Relaxed surfaces of TiCr3Mg4N8 (R-3m)

Miller indices refer to the conventional cell with roughly a = 5.8 Å, c = 14.8 Å. A slab's termination, or an adsorbate's site, needn't be the most stable one. Unless it was free, the lattice is the bulk crystal's, which may come from another functional.

A (01-12) slab (6 Cr, 8 Mg, 16 N and 2 Ti atoms, net moment 1.3 μB), relaxed in RPBE with the first 16 atoms held:
32
Lattice="5.9617 0 0 0 6.108 0 0 0 21.2341" pbc="T T F"
N 1.552 1.728 9.475
N 4.486 1.734 9.497
Cr 2.853 0.288 9.554
Ti 5.825 0.288 9.554
Mg 0.024 3.342 9.554
Mg 3.034 3.342 9.554
N 4.486 4.949 9.612
N 1.552 4.955 9.634
N 0.026 0.27 11.626
N 2.975 0.257 11.6
Mg 1.493 1.907 11.679
Mg 4.474 1.866 11.679
N 3.007 3.503 11.733
Cr 4.466 4.877 11.706
Cr 1.485 5.004 11.653
N 5.956 3.516 11.759
N 2.978 3.121 7.33
N 2.923 0.371 7.448
N 0.07 3.112 7.355
Mg 1.486 4.804 7.376
Mg 4.465 4.796 7.372
N 5.958 0.393 7.451
Cr 4.451 1.769 7.576
Cr 1.521 1.792 7.655
Cr 5.771 3.602 13.591
Ti 2.84 3.422 13.693
Mg 2.997 0.352 13.804
Mg 0.106 0.463 13.842
N 1.445 4.852 13.826
N 4.526 4.951 13.81
N 1.641 1.984 13.888
N 4.706 2.187 13.913

A (01-12) slab (6 Cr, 8 Mg, 16 N and 2 Ti atoms, net moment 1.3 μB), relaxed in RPBE with the first 16 atoms held:
32
Lattice="5.9617 0 0 0 6.108 0 0 0 21.2341" pbc="T T F"
N 0.07 3.112 6.105
N 2.978 3.121 6.08
Mg 1.486 4.804 6.126
Mg 4.465 4.796 6.122
N 2.923 0.371 6.198
N 5.958 0.393 6.201
Cr 4.451 1.769 6.326
Cr 1.521 1.792 6.405
N 1.552 1.728 8.225
N 4.486 1.734 8.247
Cr 2.853 0.288 8.304
Ti 5.825 0.288 8.304
Mg 0.024 3.342 8.304
Mg 3.034 3.342 8.304
N 4.486 4.949 8.362
N 1.552 4.955 8.384
N 2.942 0.251 10.385
N 5.941 0.313 10.386
Mg 4.438 1.846 10.437
Cr 1.448 4.958 10.422
Cr 4.436 4.98 10.412
Mg 1.493 1.83 10.467
N 2.945 3.457 10.514
N 5.928 3.505 10.506
Cr 5.74 3.652 12.315
Ti 2.824 3.373 12.453
N 4.501 4.968 12.545
Mg 2.946 0.306 12.576
Mg 0.069 0.483 12.615
N 1.394 4.82 12.597
N 1.639 1.942 12.672
N 4.696 2.221 12.68

A (01-12) slab (6 Cr, 8 Mg, 16 N and 2 Ti atoms, net moment 2.4 μB), relaxed in RPBE with the first 16 atoms held:
32
Lattice="5.9617 0 0 0 6.108 0 0 0 21.2341" pbc="T T F"
Mg 0.106 0.463 6.142
N 1.641 1.984 6.096
N 4.706 2.187 6.071
Mg 2.997 0.352 6.18
N 1.445 4.852 6.158
N 4.526 4.951 6.174
Ti 2.84 3.422 6.292
Cr 5.771 3.602 6.393
N 5.956 3.516 8.225
Mg 1.493 1.907 8.305
Mg 4.474 1.866 8.305
N 3.007 3.503 8.251
Cr 4.466 4.877 8.278
Cr 1.485 5.004 8.331
N 0.026 0.27 8.359
N 2.975 0.257 8.384
Ti 5.959 0.16 10.363
Mg 3.007 3.423 10.434
N 4.488 4.947 10.428
N 1.503 4.959 10.402
Cr 3.025 0.286 10.486
N 1.537 1.776 10.508
N 4.491 1.765 10.489
Mg 0.012 3.376 10.456
Cr 1.509 1.8 12.295
Cr 4.476 1.758 12.326
N 2.971 0.362 12.539
N 0.002 0.43 12.573
N 0.086 3.121 12.634
Mg 1.516 4.818 12.648
N 3.027 3.081 12.681
Mg 4.497 4.791 12.667

A (01-12) slab with H added as an adsorbate (12 Cr, 1 H, 16 Mg, 32 N and 4 Ti atoms, net moment 4.9 μB), relaxed in RPBE with the first 32 atoms held:
65
Lattice="5.9617 6.108 0 -5.9617 6.108 0 0 0 21.2341" pbc="T T F"
Mg 0.106 0.463 6.142
N 1.641 1.984 6.096
N -1.256 2.187 6.071
Mg 0.106 6.571 6.142
N 1.641 8.092 6.096
N -1.256 8.295 6.071
N -4.517 4.852 6.158
N 1.445 4.852 6.158
N -1.435 4.951 6.174
N 4.526 4.951 6.174
Mg -2.964 6.46 6.18
Mg 2.997 6.46 6.18
Ti -3.122 3.422 6.292
Ti 2.84 3.422 6.292
Cr -0.191 3.602 6.393
Cr -0.191 9.71 6.393
N -0.006 3.516 8.225
N -0.006 9.624 8.225
Mg -1.488 1.866 8.305
Mg 1.493 1.907 8.305
N -2.955 3.503 8.251
N 3.007 3.503 8.251
Cr -1.495 4.877 8.278
Cr 4.466 4.877 8.278
Cr -4.476 5.004 8.331
Cr 1.485 5.004 8.331
Mg -1.488 7.974 8.305
Mg 1.493 8.015 8.305
N 0.026 0.27 8.359
N -2.986 6.365 8.384
N 0.026 6.378 8.359
N 2.975 6.365 8.384
Ti 0.002 0.172 10.346
Mg -2.95 3.433 10.42
Mg 0.011 3.381 10.434
Mg 3.003 3.425 10.418
N -4.468 4.949 10.414
N 4.491 4.945 10.433
N -1.471 4.956 10.437
N 1.504 4.967 10.403
Ti -0.003 6.285 10.366
Cr 3.041 6.394 10.446
N -1.463 1.768 10.476
N 1.53 1.778 10.502
Cr -2.928 6.408 10.478
N -1.472 7.887 10.493
N 1.552 7.891 10.529
Mg 0.007 9.474 10.504
Cr -1.458 1.773 12.328
Cr 1.497 1.801 12.292
Cr -1.622 7.81 12.334
Cr 1.698 7.806 12.297
N 2.983 6.436 12.544
N 0.005 0.457 12.588
N 0.078 3.136 12.621
Mg 1.495 4.798 12.628
Mg -4.438 4.875 12.624
Mg 4.478 4.851 12.635
N -3.001 6.443 12.552
N 0.013 6.599 12.606
N -2.931 3.07 12.699
Mg -1.449 4.792 12.656
N -2.949 9.187 12.689
N 0.065 9.37 12.748
H 0.031 9.079 13.734

A (01-12) slab with Cl added as an adsorbate (1 Cl, 12 Cr, 16 Mg, 32 N and 4 Ti atoms, net moment 1.4 μB), relaxed in RPBE with the first 32 atoms held:
65
Lattice="5.9617 6.108 0 -5.9617 6.108 0 0 0 21.2341" pbc="T T F"
N -2.983 3.121 6.08
N 0.07 3.112 6.105
N 2.978 3.121 6.08
Mg -4.476 4.804 6.126
Mg -1.496 4.796 6.122
Mg 1.486 4.804 6.126
Mg 4.465 4.796 6.122
N 0.07 9.22 6.105
N -0.004 0.393 6.201
N -3.039 6.479 6.198
N -0.004 6.501 6.201
N 2.923 6.479 6.198
Cr -1.511 1.769 6.326
Cr -1.511 7.877 6.326
Cr 1.521 1.792 6.405
Cr 1.521 7.9 6.405
N -1.476 1.734 8.247
N 1.552 1.728 8.225
N -1.476 7.842 8.247
N 1.552 7.836 8.225
Ti -0.136 0.288 8.304
Mg -2.928 3.342 8.304
Mg 0.024 3.342 8.304
Mg 3.034 3.342 8.304
Cr -3.109 6.396 8.304
Ti -0.136 6.396 8.304
Cr 2.853 6.396 8.304
Mg 0.024 9.45 8.304
N -1.476 4.949 8.362
N 4.486 4.949 8.362
N -4.41 4.955 8.384
N 1.552 4.955 8.384
N -0.015 0.325 10.357
Cr -4.514 4.995 10.421
Cr -1.524 5.017 10.394
Cr 4.437 5.007 10.379
Cr 1.579 5.053 10.375
N -3.011 6.387 10.385
N 2.969 6.396 10.367
N 0.013 6.457 10.368
Mg -1.507 7.978 10.437
Mg -1.498 1.845 10.5
Mg 1.476 1.833 10.514
N -2.99 3.479 10.524
N 2.953 3.472 10.499
N -0.003 3.579 10.495
Mg 1.534 7.963 10.503
N -0.019 9.651 10.496
Cr -0.195 3.773 12.277
Cr -0.227 9.861 12.286
N 4.494 4.989 12.437
Ti -3.098 3.374 12.47
Ti 2.854 3.371 12.453
N -1.432 5.055 12.51
N -4.583 4.825 12.616
N 1.429 4.847 12.609
Mg -3.036 6.407 12.576
Mg 0.117 6.657 12.602
N 1.691 1.945 12.705
N -1.174 2.365 12.658
N 1.756 8.023 12.689
N -1.214 8.398 12.671
Mg 0.046 0.573 13.037
Mg 2.996 6.392 13.128
Cl 4.475 6.448 15.103

A (01-12) slab with Cl added as an adsorbate (1 Cl, 12 Cr, 16 Mg, 32 N and 4 Ti atoms, net moment 1.9 μB), relaxed in RPBE with the first 32 atoms held:
65
Lattice="5.9617 6.108 0 -5.9617 6.108 0 0 0 21.2341" pbc="T T F"
Mg 0.106 0.463 6.142
N 1.641 1.984 6.096
N -1.256 2.187 6.071
Mg 0.106 6.571 6.142
N 1.641 8.092 6.096
N -1.256 8.295 6.071
N -4.517 4.852 6.158
N 1.445 4.852 6.158
N -1.435 4.951 6.174
N 4.526 4.951 6.174
Mg -2.964 6.46 6.18
Mg 2.997 6.46 6.18
Ti -3.122 3.422 6.292
Ti 2.84 3.422 6.292
Cr -0.191 3.602 6.393
Cr -0.191 9.71 6.393
N -0.006 3.516 8.225
N -0.006 9.624 8.225
Mg -1.488 1.866 8.305
Mg 1.493 1.907 8.305
N -2.955 3.503 8.251
N 3.007 3.503 8.251
Cr -1.495 4.877 8.278
Cr 4.466 4.877 8.278
Cr -4.476 5.004 8.331
Cr 1.485 5.004 8.331
Mg -1.488 7.974 8.305
Mg 1.493 8.015 8.305
N 0.026 0.27 8.359
N -2.986 6.365 8.384
N 0.026 6.378 8.359
N 2.975 6.365 8.384
Ti 0.032 0.194 10.339
Mg -2.94 3.41 10.44
Mg -0.001 3.394 10.429
Mg 2.976 3.409 10.437
N -1.458 4.942 10.412
N 4.494 4.927 10.425
N -4.445 4.969 10.396
N 1.506 4.972 10.417
Ti 0.051 6.301 10.372
Cr -2.884 6.361 10.41
Cr 3.034 6.384 10.446
Mg 0.005 9.478 10.419
N -1.48 1.74 10.506
N 1.511 1.779 10.517
N -1.498 7.86 10.49
N 1.527 7.911 10.528
Cr -1.555 7.598 12.326
Cr 1.441 2.003 12.355
Cr 4.47 7.622 12.358
Cr 1.485 8.182 12.377
N -2.876 6.383 12.541
N -0.025 6.66 12.538
N 0.017 0.425 12.603
N 0.106 3.09 12.569
Mg 4.472 4.703 12.632
Mg -4.434 4.94 12.604
N 3.046 6.43 12.586
N 0.13 9.32 12.628
N -2.985 3.074 12.714
N -3.005 9.127 12.694
Mg -1.436 4.661 13.008
Mg 1.467 5.002 12.958
Cl 0.012 4.868 15.034

A (01-12) slab with Cl added as an adsorbate (1 Cl, 12 Cr, 16 Mg, 32 N and 4 Ti atoms, net moment 1.4 μB), relaxed in RPBE with the first 32 atoms held:
65
Lattice="5.9617 6.108 0 -5.9617 6.108 0 0 0 21.2341" pbc="T T F"
N -2.983 3.121 6.08
N 0.07 3.112 6.105
N 2.978 3.121 6.08
Mg -4.476 4.804 6.126
Mg -1.496 4.796 6.122
Mg 1.486 4.804 6.126
Mg 4.465 4.796 6.122
N 0.07 9.22 6.105
N -0.004 0.393 6.201
N -3.039 6.479 6.198
N -0.004 6.501 6.201
N 2.923 6.479 6.198
Cr -1.511 1.769 6.326
Cr -1.511 7.877 6.326
Cr 1.521 1.792 6.405
Cr 1.521 7.9 6.405
N -1.476 1.734 8.247
N 1.552 1.728 8.225
N -1.476 7.842 8.247
N 1.552 7.836 8.225
Ti -0.136 0.288 8.304
Mg -2.928 3.342 8.304
Mg 0.024 3.342 8.304
Mg 3.034 3.342 8.304
Cr -3.109 6.396 8.304
Ti -0.136 6.396 8.304
Cr 2.853 6.396 8.304
Mg 0.024 9.45 8.304
N -1.476 4.949 8.362
N 4.486 4.949 8.362
N -4.41 4.955 8.384
N 1.552 4.955 8.384
N 0.007 0.347 10.369
Cr -4.488 4.979 10.416
Cr -1.527 5.01 10.393
Cr 1.593 5.044 10.385
Cr 4.432 4.993 10.389
N -3.003 6.386 10.388
N 2.961 6.385 10.373
N -0.005 6.458 10.365
Mg -1.517 1.844 10.475
Mg 1.524 1.876 10.473
N -2.996 3.461 10.525
N -0.029 3.546 10.48
N 2.978 3.497 10.536
Mg -1.512 7.998 10.454
Mg 1.522 7.951 10.503
N -0.013 9.65 10.5
Cr -0.208 3.743 12.254
Cr -0.213 9.87 12.293
N 4.561 5.056 12.433
Ti -3.091 3.334 12.477
N 1.363 4.822 12.466
N -1.443 5.024 12.508
Mg 0.09 0.544 12.624
Ti 2.834 3.375 12.589
N -4.556 4.812 12.607
Mg -3.02 6.392 12.586
Mg 0.087 6.649 12.596
N 1.7 1.942 12.677
N -1.189 2.301 12.706
N 1.754 7.986 12.7
N -1.208 8.421 12.695
Mg 2.926 6.298 13.13
Cl 3.03 4.791 15.044

A (01-12) slab (12 Cr, 16 Mg, 32 N and 4 Ti atoms, net moment 2.5 μB), relaxed in RPBE with the first 32 atoms held:
64
Lattice="5.9617 6.108 0 -5.9617 6.108 0 0 0 21.2341" pbc="T T F"
Mg 0.106 0.463 6.142
N 1.641 1.984 6.096
N -1.256 2.187 6.071
Mg 0.106 6.571 6.142
N 1.641 8.092 6.096
N -1.256 8.295 6.071
N -4.517 4.852 6.158
N 1.445 4.852 6.158
N -1.435 4.951 6.174
N 4.526 4.951 6.174
Mg -2.964 6.46 6.18
Mg 2.997 6.46 6.18
Ti -3.122 3.422 6.292
Ti 2.84 3.422 6.292
Cr -0.191 3.602 6.393
Cr -0.191 9.71 6.393
N -0.006 3.516 8.225
N -0.006 9.624 8.225
Mg -1.488 1.866 8.305
Mg 1.493 1.907 8.305
N -2.955 3.503 8.251
N 3.007 3.503 8.251
Cr -1.495 4.877 8.278
Cr 4.466 4.877 8.278
Cr -4.476 5.004 8.331
Cr 1.485 5.004 8.331
Mg -1.488 7.974 8.305
Mg 1.493 8.015 8.305
N 0.026 0.27 8.359
N -2.986 6.365 8.384
N 0.026 6.378 8.359
N 2.975 6.365 8.384
Ti 0.031 0.2 10.332
Mg -2.956 3.401 10.411
Mg 0.013 3.371 10.436
Mg 2.99 3.398 10.428
N -1.467 4.934 10.419
N 4.493 4.934 10.431
N -4.451 4.968 10.394
N 1.505 4.974 10.426
Ti 0.024 6.305 10.357
Cr -2.913 6.389 10.423
Mg 0.005 9.478 10.428
N -1.467 1.752 10.504
N 1.511 1.779 10.517
Cr 3.048 6.405 10.471
N -1.481 7.856 10.492
N 1.523 7.903 10.541
Cr -1.594 7.657 12.341
Cr -1.442 1.583 12.367
Cr 1.455 1.946 12.379
Cr 1.516 8.161 12.384
N -2.962 6.425 12.544
N 0.002 0.423 12.613
Mg -1.464 4.737 12.633
Mg 4.474 4.733 12.635
Mg -4.441 4.921 12.601
Mg 1.507 4.956 12.634
N 3.024 6.468 12.577
N -0.083 6.558 12.619
N 0.148 9.282 12.641
N -2.992 3.106 12.674
N 0.103 3.165 12.658
N -2.937 9.134 12.708

A (01-12) slab with H added as an adsorbate (12 Cr, 1 H, 16 Mg, 32 N and 4 Ti atoms, net moment 2.5 μB), relaxed in RPBE with the first 32 atoms held:
65
Lattice="5.9617 6.108 0 -5.9617 6.108 0 0 0 21.2341" pbc="T T F"
Mg 0.106 0.463 6.142
N 1.641 1.984 6.096
N -1.256 2.187 6.071
Mg 0.106 6.571 6.142
N 1.641 8.092 6.096
N -1.256 8.295 6.071
N -4.517 4.852 6.158
N 1.445 4.852 6.158
N -1.435 4.951 6.174
N 4.526 4.951 6.174
Mg -2.964 6.46 6.18
Mg 2.997 6.46 6.18
Ti -3.122 3.422 6.292
Ti 2.84 3.422 6.292
Cr -0.191 3.602 6.393
Cr -0.191 9.71 6.393
N -0.006 3.516 8.225
N -0.006 9.624 8.225
Mg -1.488 1.866 8.305
Mg 1.493 1.907 8.305
N -2.955 3.503 8.251
N 3.007 3.503 8.251
Cr -1.495 4.877 8.278
Cr 4.466 4.877 8.278
Cr -4.476 5.004 8.331
Cr 1.485 5.004 8.331
Mg -1.488 7.974 8.305
Mg 1.493 8.015 8.305
N 0.026 0.27 8.359
N -2.986 6.365 8.384
N 0.026 6.378 8.359
N 2.975 6.365 8.384
Ti -0.002 0.205 10.318
Mg -2.938 3.432 10.414
Mg 0.005 3.356 10.442
N 1.507 4.947 10.409
N 4.482 4.946 10.438
N -4.451 4.976 10.405
N -1.464 4.953 10.428
Ti 0.01 6.256 10.354
N -1.477 1.767 10.481
N 1.502 1.76 10.546
Mg 2.98 3.398 10.482
Cr -2.951 6.428 10.468
Cr 3.05 6.414 10.453
N -1.464 7.884 10.523
N 1.543 7.898 10.503
Mg 0.018 9.507 10.451
Cr -1.346 7.811 12.336
Cr 1.588 7.924 12.278
Cr 1.241 1.716 12.394
Cr -1.55 1.783 12.393
N 0.037 0.378 12.612
Mg -4.405 4.803 12.624
Mg -1.482 4.838 12.634
Mg 4.52 4.839 12.636
Mg 1.53 4.895 12.614
N 0.042 6.507 12.553
N 2.978 6.518 12.572
N -2.931 6.6 12.602
N 0.09 3.13 12.679
N -2.965 3.167 12.65
N 0.072 9.199 12.667
N 3.046 3.266 12.797
H -2.979 9.12 13.792

A (01-12) slab with H added as an adsorbate (12 Cr, 1 H, 16 Mg, 32 N and 4 Ti atoms, net moment 3.6 μB), relaxed in RPBE with the first 32 atoms held:
65
Lattice="5.9617 6.108 0 -5.9617 6.108 0 0 0 21.2341" pbc="T T F"
N -2.983 3.121 6.08
N 0.07 3.112 6.105
N 2.978 3.121 6.08
Mg -4.476 4.804 6.126
Mg -1.496 4.796 6.122
Mg 1.486 4.804 6.126
Mg 4.465 4.796 6.122
N 0.07 9.22 6.105
N -0.004 0.393 6.201
N -3.039 6.479 6.198
N -0.004 6.501 6.201
N 2.923 6.479 6.198
Cr -1.511 1.769 6.326
Cr -1.511 7.877 6.326
Cr 1.521 1.792 6.405
Cr 1.521 7.9 6.405
N -1.476 1.734 8.247
N 1.552 1.728 8.225
N -1.476 7.842 8.247
N 1.552 7.836 8.225
Ti -0.136 0.288 8.304
Mg -2.928 3.342 8.304
Mg 0.024 3.342 8.304
Mg 3.034 3.342 8.304
Cr -3.109 6.396 8.304
Ti -0.136 6.396 8.304
Cr 2.853 6.396 8.304
Mg 0.024 9.45 8.304
N -1.476 4.949 8.362
N 4.486 4.949 8.362
N -4.41 4.955 8.384
N 1.552 4.955 8.384
N -0.026 0.312 10.399
Mg -1.526 1.846 10.441
Cr -4.51 4.962 10.432
Cr -1.536 4.987 10.4
Cr 1.437 4.954 10.428
Cr 4.442 4.991 10.425
N -3.042 6.379 10.394
N -0.021 6.402 10.376
N 2.937 6.361 10.402
Mg -1.524 7.935 10.432
Mg 1.494 7.927 10.438
Mg 1.467 1.847 10.523
N -3.012 3.463 10.497
N -0.032 3.5 10.5
N 2.959 3.451 10.523
N -0.002 9.578 10.485
Cr -0.246 3.679 12.301
Cr -0.022 9.586 12.293
Ti -3.126 3.435 12.422
Ti 3.086 3.48 12.422
N -1.493 4.961 12.525
Mg 0.003 0.378 12.597
N 1.353 4.775 12.627
N -4.521 4.851 12.574
N 4.455 4.929 12.563
Mg 2.909 6.445 12.59
Mg -2.969 6.488 12.608
Mg 0.018 6.586 12.604
N 1.526 8.124 12.645
N -1.294 2.237 12.685
N -1.401 8.222 12.655
N 1.574 1.91 12.795
H 1.273 2.191 13.736

A (01-12) slab (12 Cr, 16 Mg, 32 N and 4 Ti atoms, net moment 3.4 μB), relaxed in RPBE with the first 32 atoms held:
64
Lattice="5.9617 6.108 0 -5.9617 6.108 0 0 0 21.2341" pbc="T T F"
Mg 0.106 0.463 6.142
N 1.641 1.984 6.096
N -1.256 2.187 6.071
Mg 0.106 6.571 6.142
N 1.641 8.092 6.096
N -1.256 8.295 6.071
N -4.517 4.852 6.158
N 1.445 4.852 6.158
N -1.435 4.951 6.174
N 4.526 4.951 6.174
Mg -2.964 6.46 6.18
Mg 2.997 6.46 6.18
Ti -3.122 3.422 6.292
Ti 2.84 3.422 6.292
Cr -0.191 3.602 6.393
Cr -0.191 9.71 6.393
N -0.006 3.516 8.225
N -0.006 9.624 8.225
Mg -1.488 1.866 8.305
Mg 1.493 1.907 8.305
N -2.955 3.503 8.251
N 3.007 3.503 8.251
Cr -1.495 4.877 8.278
Cr 4.466 4.877 8.278
Cr -4.476 5.004 8.331
Cr 1.485 5.004 8.331
Mg -1.488 7.974 8.305
Mg 1.493 8.015 8.305
N 0.026 0.27 8.359
N -2.986 6.365 8.384
N 0.026 6.378 8.359
N 2.975 6.365 8.384
Ti 0.025 0.175 10.362
Mg -2.953 3.427 10.433
Mg 0.026 3.373 10.449
Mg 2.999 3.416 10.43
N -1.467 4.945 10.428
N -4.453 4.958 10.405
N 1.51 4.959 10.416
N 4.489 4.953 10.428
Ti -0.004 6.268 10.374
Cr -2.929 6.394 10.436
N -1.471 1.777 10.495
N 1.529 1.771 10.5
Cr 3.032 6.387 10.487
N -1.474 7.878 10.491
N 1.533 7.887 10.512
Mg 0.006 9.493 10.457
Cr -1.456 1.814 12.317
Cr 1.521 1.754 12.326
Cr -1.502 7.895 12.326
Cr 1.516 7.902 12.291
N 0.021 0.445 12.576
N 0.019 3.1 12.648
N -2.97 6.512 12.563
N 0.014 6.536 12.567
N 2.994 6.489 12.552
N 0.059 9.228 12.64
N -2.946 3.104 12.673
Mg -4.44 4.799 12.65
Mg -1.475 4.819 12.662
Mg 1.515 4.827 12.653
Mg 4.506 4.817 12.661
N -2.927 9.189 12.686

A (01-12) slab (12 Cr, 16 Mg, 32 N and 4 Ti atoms, net moment 2.5 μB), relaxed in RPBE with the first 32 atoms held:
64
Lattice="5.9617 6.108 0 -5.9617 6.108 0 0 0 21.2341" pbc="T T F"
N -2.983 3.121 6.08
N 0.07 3.112 6.105
N 2.978 3.121 6.08
Mg -4.476 4.804 6.126
Mg -1.496 4.796 6.122
Mg 1.486 4.804 6.126
Mg 4.465 4.796 6.122
N 0.07 9.22 6.105
N -0.004 0.393 6.201
N -3.039 6.479 6.198
N -0.004 6.501 6.201
N 2.923 6.479 6.198
Cr -1.511 1.769 6.326
Cr -1.511 7.877 6.326
Cr 1.521 1.792 6.405
Cr 1.521 7.9 6.405
N -1.476 1.734 8.247
N 1.552 1.728 8.225
N -1.476 7.842 8.247
N 1.552 7.836 8.225
Ti -0.136 0.288 8.304
Mg -2.928 3.342 8.304
Mg 0.024 3.342 8.304
Mg 3.034 3.342 8.304
Cr -3.109 6.396 8.304
Ti -0.136 6.396 8.304
Cr 2.853 6.396 8.304
Mg 0.024 9.45 8.304
N -1.476 4.949 8.362
N 4.486 4.949 8.362
N -4.41 4.955 8.384
N 1.552 4.955 8.384
N -0.021 0.313 10.386
Mg -1.524 1.847 10.437
Cr -4.516 4.958 10.423
Cr -1.526 4.981 10.413
Cr 1.447 4.958 10.423
Cr 4.435 4.981 10.413
N -3.019 6.36 10.385
N -0.021 6.421 10.387
N 2.943 6.36 10.385
Mg -1.523 7.956 10.437
Mg 1.492 1.831 10.466
N -3.016 3.458 10.514
N -0.035 3.506 10.505
N 2.945 3.458 10.514
Mg 1.493 7.94 10.467
N -0.034 9.614 10.505
Cr -0.222 3.653 12.313
Cr -0.221 9.761 12.314
Ti -3.137 3.375 12.454
Ti 2.824 3.375 12.454
N -1.46 4.969 12.545
N 4.502 4.969 12.545
Mg 0.069 0.484 12.615
N -4.567 4.822 12.597
N 1.394 4.822 12.597
Mg -3.015 6.417 12.576
Mg 2.947 6.416 12.576
Mg 0.069 6.593 12.615
N 1.638 1.945 12.671
N -1.266 2.222 12.68
N 1.638 8.052 12.672
N -1.266 8.329 12.68
